Relaxed surfaces of Na3VO4 (Pmn21)

Miller indices refer to the conventional cell with roughly a = 7.0 Å, b = 6.1 Å, c = 5.5 Å. A slab's termination, or an adsorbate's site, needn't be the most stable one. Unless it was free, the lattice is the bulk crystal's, which may come from another functional.

A (110) slab (18 Na, 24 O and 6 V atoms), relaxed in r2SCAN:
48
Lattice="5.4974 0 0 0 9.2978 0 0 0 27.7441" pbc="T T F"
Na 0.058 8.58 7.588
O 2.272 8.915 7.692
Na 2.816 6.755 7.857
O 5.025 6.446 8.083
Na 0.017 2.73 8.5
O 2.189 2.257 8.705
V 2.816 0.688 8.916
O 4.54 0.774 8.865
V 0.079 5.927 9.62
O 1.788 5.904 9.597
O 5.015 4.336 9.974
Na 2.752 3.957 10.102
O 2.34 0.089 10.465
O 5.056 7.028 10.834
Na 0.015 9.271 10.76
Na 2.756 7.224 11.163
Na 0.009 3.371 12.043
Na 2.768 1.361 12.32
O 2.31 3.598 12.317
O 5.044 1.166 12.65
Na 0.013 6.643 13.038
O 2.273 6.268 13.235
V 2.833 4.671 13.553
O 4.538 4.707 13.573
V 0.084 0.618 14.191
O 1.789 0.582 14.172
O 5.022 8.319 14.509
Na 2.762 7.945 14.707
O 2.295 4.123 15.095
O 5.058 1.691 15.427
Na 0.019 3.929 15.424
Na 2.758 1.919 15.701
Na 0.008 7.363 16.581
O 2.307 7.559 16.91
Na 2.764 5.316 16.984
O 5.089 5.2 17.279
Na 0.004 1.332 17.642
O 2.267 0.953 17.77
V 2.827 8.66 18.124
O 4.537 8.683 18.147
V 0.067 4.601 18.828
O 1.791 4.515 18.879
O 4.937 3.033 19.039
Na 2.766 2.559 19.244
O 2.277 8.141 19.661
Na 0.067 7.832 19.887
O 5.021 5.672 20.052
Na 2.807 6.007 20.156

A (010) slab (12 Na, 16 O and 4 V atoms), relaxed in r2SCAN:
32
Lattice="5.4974 0 0 0 7.0347 0 0 0 24.8611" pbc="T T F"
Na 2.815 1.78 7.554
O 5.018 2.094 7.572
O 5.018 4.94 7.572
Na 2.815 5.255 7.554
V 0.068 3.517 8.347
O 1.79 3.517 8.343
Na 0.005 0 8.444
O 2.308 0 8.811
O 5.027 3.517 9.99
Na 2.75 3.517 10.38
V 2.828 0 10.462
O 4.529 0 10.499
O 2.278 1.414 11.27
O 2.278 5.621 11.27
Na 0.011 1.803 11.37
Na 0.011 5.232 11.37
Na 2.76 1.714 13.491
Na 2.76 5.32 13.491
O 5.027 2.104 13.591
O 5.027 4.931 13.591
V 0.079 3.517 14.399
O 1.78 3.517 14.362
Na 0.002 0 14.481
O 2.278 0 14.871
O 5.057 3.517 16.05
Na 2.754 3.517 16.417
V 2.817 0 16.514
O 4.538 0 16.518
O 2.269 1.423 17.289
Na 0.066 1.737 17.307
Na 0.066 5.297 17.307
O 2.269 5.612 17.289

A (230) slab (36 Na, 48 O and 12 V atoms), relaxed in r2SCAN:
96
Lattice="5.4974 0 0 0 24.3563 0 0 0 27.0719" pbc="T T F"
Na 2.809 3.634 7.502
Na 0.052 5.453 7.606
O 5 3.277 7.717
O 2.27 5.786 7.745
Na 0.008 8.714 9.042
V 0.085 2.481 9.119
O 1.804 2.493 9.077
V 2.808 6.627 9.135
O 4.534 6.722 9.113
O 5.046 0.862 9.222
O 2.176 8.206 9.186
Na 2.804 12.864 9.189
Na 2.836 0.598 9.338
O 5.014 12.515 9.346
Na 0.048 14.703 9.369
O 2.263 15.003 9.545
O 5.067 3.355 10.519
O 2.328 5.768 10.558
V 0.067 11.687 10.74
O 1.776 11.662 10.708
Na 0.01 5.573 10.822
Na 2.74 9.653 10.832
O 4.998 10.057 10.759
Na 2.761 3.523 10.853
O 4.532 15.898 10.924
V 2.809 15.801 10.96
Na 0.009 17.886 10.966
Na 0.035 23.855 11.015
O 2.179 17.378 11.075
Na 2.838 21.844 11.199
O 5.06 21.606 11.333
O 2.343 24.022 11.316
O 5.051 12.522 12.153
O 2.338 14.897 12.357
Na 2.746 12.634 12.508
Na 0.02 2.554 12.593
Na 2.768 6.655 12.608
Na 5.497 8.689 12.569
Na 0.007 14.731 12.618
V 2.849 0.508 12.742
O 2.291 2.135 12.709
O 4.994 19.15 12.734
O 1.786 20.731 12.744
V 0.075 20.774 12.735
O 4.551 0.541 12.779
Na 2.743 18.719 12.822
O 5.049 6.396 12.922
O 2.282 8.849 12.923
O 5.031 21.59 14.149
O 2.3 24.043 14.15
Na 5.492 11.72 14.249
O 1.802 5.542 14.293
V 0.101 5.574 14.329
V 2.824 9.665 14.337
O 4.535 9.708 14.328
O 2.245 11.289 14.338
O 5.04 3.948 14.363
Na 2.769 3.529 14.479
Na 2.756 15.708 14.453
Na 2.748 21.75 14.502
Na 0.019 23.784 14.464
Na 5.495 17.805 14.564
O 5.087 15.542 14.715
O 2.302 17.917 14.919
O 2.311 8.833 15.739
O 5.092 6.417 15.756
Na 0.089 8.595 15.873
O 4.928 13.061 15.997
Na 2.784 6.584 16.057
Na 2.757 12.553 16.106
O 1.783 14.541 16.148
V 0.06 14.638 16.112
Na 2.759 0.509 16.25
Na 0.012 2.559 16.219
Na 5.488 20.786 16.24
V 2.815 18.752 16.332
O 2.249 20.382 16.313
O 4.525 18.777 16.364
O 5.076 0.315 16.514
O 2.318 2.728 16.553
O 5.012 15.436 17.527
Na 0.087 5.485 17.734
Na 2.797 15.736 17.703
O 2.265 17.924 17.726
O 2.297 5.22 17.85
Na 0.056 17.575 17.883
O 4.925 22.233 17.886
V 0.06 23.812 17.937
V 2.833 3.602 17.953
O 4.553 3.589 17.995
Na 2.757 21.725 18.03
O 1.785 23.717 17.959
O 5.019 0.297 19.327
O 2.252 2.806 19.354
Na 2.801 0.63 19.465
Na 0.06 2.449 19.57

A (120) slab (24 Na, 32 O and 8 V atoms), relaxed in r2SCAN:
64
Lattice="5.4974 0 0 0 15.3267 0 0 0 26.8593" pbc="T T F"
Na 2.8 4.155 7.499
O 4.99 3.773 7.67
Na 0.044 5.942 7.843
O 2.259 6.253 8.032
Na 2.828 0.914 8.939
O 5.036 1.19 8.858
O 1.796 2.826 8.918
V 0.076 2.809 8.961
V 2.803 6.911 9.516
O 4.528 7.005 9.499
Na 0.006 8.986 9.685
O 2.177 8.474 9.768
Na 2.837 12.948 10.38
O 5.061 3.5 10.461
O 5.055 12.69 10.475
Na 0.03 14.958 10.476
Na 2.755 3.622 10.811
O 2.324 5.884 10.823
O 2.334 15.088 10.797
Na 0.005 5.659 11.058
Na 2.742 9.657 11.613
O 4.993 10.08 11.563
V 0.071 11.695 11.765
O 1.781 11.656 11.771
V 2.843 0.416 12.317
O 4.544 0.444 12.354
Na 0.015 2.461 12.429
O 2.285 2.033 12.491
Na 2.764 6.503 12.972
O 5.045 6.213 13.246
Na 5.493 8.524 13.212
O 5.023 12.335 13.265
O 2.275 8.632 13.594
Na 2.744 12.443 13.648
O 2.296 14.754 13.613
Na 0.015 14.464 13.887
Na 2.763 3.179 14.43
O 5.033 3.607 14.368
V 0.094 5.224 14.542
O 1.795 5.196 14.505
V 2.82 9.273 15.094
O 4.53 9.311 15.088
Na 5.491 11.31 15.247
O 2.244 10.887 15.297
Na 2.754 15.308 15.802
Na 0.006 2.018 16.048
O 5.073 15.083 16.036
O 5.083 5.879 16.063
O 2.312 2.141 16.399
Na 2.779 6.009 16.383
O 2.307 8.277 16.384
Na 0.088 8.019 16.48
O 4.926 12.494 17.092
Na 2.755 11.981 17.175
V 0.054 14.056 17.343
O 1.779 13.962 17.36
V 2.825 2.832 17.898
O 4.545 2.814 17.941
Na 0.079 4.726 17.92
O 2.288 4.45 18.001
O 5.008 14.714 18.828
Na 2.793 15.025 19.016
O 2.242 1.868 19.189
Na 0.052 1.486 19.361
